Relaxed structures: PdSe2 on HfNBr

In the stack, the two sheets are strained by up to about 3% to share a cell.

The stack (Br30Hf30N30Pd10Se20), relaxed in r2SCAN+rVV10:
120
Lattice="12.8546 0 0 -0.4329 12.982 0 0 0 25.4307" pbc="T T F"
Br 1.98 0.575 6.986
Br 11.378 1.441 6.986
Br 7.921 2.307 6.985
Br 4.464 3.172 6.986
Br 1.007 4.037 6.987
Br 10.405 4.903 6.986
Br 6.949 5.768 6.986
Br 3.492 6.633 6.987
Br 0.035 7.499 6.985
Br 9.433 8.364 6.986
Br 5.976 9.23 6.986
Br 2.519 10.096 6.985
Br 11.917 10.961 6.986
Br 8.46 11.826 6.987
Br 5.003 12.692 6.985
Hf -0.001 0 8.964
Hf 9.398 0.865 8.964
Hf 5.941 1.731 8.964
Hf 2.485 2.596 8.965
Hf 11.882 3.463 8.964
Hf 8.426 4.327 8.965
Hf 4.969 5.193 8.965
Hf 1.512 6.058 8.965
Hf 10.91 6.924 8.964
Hf 7.453 7.788 8.964
Hf 3.997 8.654 8.964
Hf 0.539 9.52 8.964
Hf 9.938 10.386 8.965
Hf 6.48 11.252 8.964
Hf 3.024 12.117 8.964
N 7.415 0.282 9.4
N 3.959 1.148 9.401
N 0.502 2.013 9.401
N 9.9 2.879 9.402
N 6.443 3.744 9.402
N 2.987 4.609 9.402
N 12.384 5.475 9.402
N 8.928 6.34 9.401
N 5.471 7.204 9.401
N 2.013 8.07 9.401
N 11.412 8.936 9.401
N 7.955 9.801 9.401
N 4.498 10.667 9.401
N 1.041 11.533 9.4
N 10.439 12.398 9.4
N 0 0.006 11.123
N 9.4 0.871 11.123
N 5.943 1.738 11.125
N 2.486 2.604 11.127
N 11.884 3.47 11.128
N 8.428 4.334 11.128
N 4.971 5.2 11.129
N 1.514 6.064 11.128
N 10.913 6.929 11.127
N 7.454 7.793 11.125
N 4 8.659 11.124
N 0.541 9.527 11.124
N 9.941 10.395 11.125
N 6.483 11.26 11.124
N 3.027 12.124 11.124
Hf 7.417 0.288 11.562
Hf 3.961 1.153 11.562
Hf 0.503 2.019 11.56
Hf 9.902 2.883 11.562
Hf 6.444 3.749 11.563
Hf 2.989 4.615 11.564
Hf 12.386 5.482 11.565
Hf 8.929 6.347 11.562
Hf 5.472 7.213 11.563
Hf 2.016 8.078 11.561
Hf 11.414 8.944 11.562
Hf 7.957 9.808 11.559
Hf 4.501 10.674 11.561
Hf 1.043 11.54 11.558
Hf 10.441 12.406 11.562
Br 1.971 0.575 13.519
Br 11.372 1.438 13.541
Br 7.923 2.299 13.528
Br 4.465 3.169 13.55
Br 1.012 4.041 13.549
Br 0.035 7.51 13.546
Br 9.43 8.378 13.521
Br 5.987 9.24 13.533
Br 2.532 10.097 13.516
Br 11.924 10.965 13.55
Br 8.46 11.832 13.539
Br 10.406 4.906 13.558
Br 6.951 5.772 13.557
Br 3.489 6.641 13.552
Br 5 12.696 13.552
Se 2.621 0.567 16.945
Se 12.667 2.432 16.923
Se 7.669 3.17 16.932
Se 4.865 5.027 16.918
Se -0.131 5.752 16.926
Se 9.924 7.615 16.941
Se 4.916 8.348 16.931
Se 2.11 10.222 16.942
Se 9.98 10.946 16.925
Se 7.173 12.817 16.915
Pd 0.31 0.168 17.66
Pd 9.267 1.467 17.658
Pd 5.365 2.765 17.66
Pd 1.47 4.063 17.663
Pd 10.421 5.356 17.666
Pd 6.523 6.66 17.66
Pd 2.618 7.956 17.664
Pd 11.579 9.255 17.662
Pd 7.676 10.553 17.657
Pd 3.781 11.852 17.664
Se 5.865 0.507 18.417
Se 3.068 2.381 18.426
Se 10.918 3.1 18.417
Se 8.12 4.976 18.424
Se 3.12 5.699 18.416
Se 0.32 7.567 18.411
Se 8.171 8.297 18.422
Se 5.377 10.164 18.412
Se 0.367 10.895 18.432
Se 10.431 12.762 18.411
